Relaxed structures: RbCo3O6

The outermost plane of Co on both faces of a (010) film of RbCo3O6 was replaced by Rh or Ir. The film has 30 atoms in its cell. They relaxed, at the in-plane lattice that an earlier step gave it.

A (010) film of RbCo3O6, about 13 Å thick (on the ordered crystal's own axes), spin-polarized, relaxed in PBEsol:
30
Lattice="6.7605 0.0012 0 -1.1425 4.7012 0 0 0 24.1803" pbc="T T F"
O 4.023 1.144 6.549
O 1.595 3.558 6.549
Co 2.809 2.351 6.782
Co 3.38 0.001 7.875
Rb -0.571 2.351 7.905
O 1.968 1.221 7.986
O 3.65 3.482 7.986
O 4.092 1.012 9.293
Co 2.809 2.351 9.282
O 1.526 3.69 9.293
Co 3.38 0.001 10.692
O 2.091 1.356 10.685
O 3.527 3.346 10.685
Rb 0 0 12.09
O 4.108 1.011 12.09
Co 2.809 2.351 12.09
O 1.51 3.692 12.09
Co 3.38 0.001 13.489
O 2.091 1.356 13.496
O 3.527 3.346 13.496
O 4.092 1.012 14.887
Co 2.809 2.351 14.898
O 1.526 3.69 14.887
O 1.968 1.221 16.194
O 3.65 3.482 16.194
Co 3.38 0.001 16.305
Rb -0.571 2.351 16.276
Co 2.809 2.351 17.399
O 4.023 1.144 17.631
O 1.595 3.558 17.631

A (010) film of RbCo3O6, about 13 Å thick (on the ordered crystal's own axes), with Rh for the outermost Co, spin-polarized, relaxed in PBEsol:
30
Lattice="6.7605 0.0012 0 -1.1425 4.7012 0 0 0 24.0838" pbc="T T F"
Rh 2.809 2.351 6.419
O 4.157 1.023 6.453
O 1.461 3.679 6.453
Co 3.38 0.001 7.793
O 2.066 1.296 7.856
Rb -0.571 2.351 7.917
O 3.552 3.406 7.856
O 4.098 1.009 9.229
O 1.52 3.693 9.229
Co 2.809 2.351 9.271
Co 3.38 0.001 10.629
O 2.077 1.351 10.643
O 3.541 3.352 10.643
Rb 0 0 12.042
O 4.094 0.999 12.042
Co 2.809 2.351 12.042
O 1.524 3.703 12.042
O 2.077 1.351 13.441
O 3.541 3.352 13.441
Co 3.38 0.001 13.455
Co 2.809 2.351 14.813
O 4.098 1.009 14.855
O 1.52 3.693 14.855
O 2.066 1.296 16.228
Rb -0.571 2.351 16.167
O 3.552 3.406 16.228
Co 3.38 0.001 16.291
O 4.157 1.023 17.631
O 1.461 3.679 17.631
Rh 2.809 2.351 17.665

A (010) film of RbCo3O6, about 13 Å thick (on the ordered crystal's own axes), with Ir for the outermost Co, spin-polarized, relaxed in PBEsol:
30
Lattice="6.7605 0.0012 0 -1.1425 4.7012 0 0 0 24.0838" pbc="T T F"
O 4.154 1.026 6.399
Ir 2.809 2.351 6.4
O 1.464 3.676 6.399
Co 3.38 0.001 7.793
O 2.064 1.292 7.846
O 3.554 3.41 7.846
Rb -0.571 2.351 7.937
O 4.097 1.008 9.221
O 1.521 3.694 9.221
Co 2.809 2.351 9.269
Co 3.38 0.001 10.631
O 2.077 1.354 10.64
O 3.541 3.348 10.64
Rb 0 0 12.042
O 4.095 0.999 12.042
Co 2.809 2.351 12.042
O 1.523 3.703 12.042
O 2.077 1.354 13.443
O 3.541 3.348 13.443
Co 3.38 0.001 13.453
Co 2.809 2.351 14.814
O 4.097 1.008 14.863
O 1.521 3.694 14.863
Rb -0.571 2.351 16.147
O 2.064 1.292 16.238
O 3.554 3.41 16.238
Co 3.38 0.001 16.291
O 4.154 1.026 17.685
Ir 2.809 2.351 17.684
O 1.464 3.676 17.685
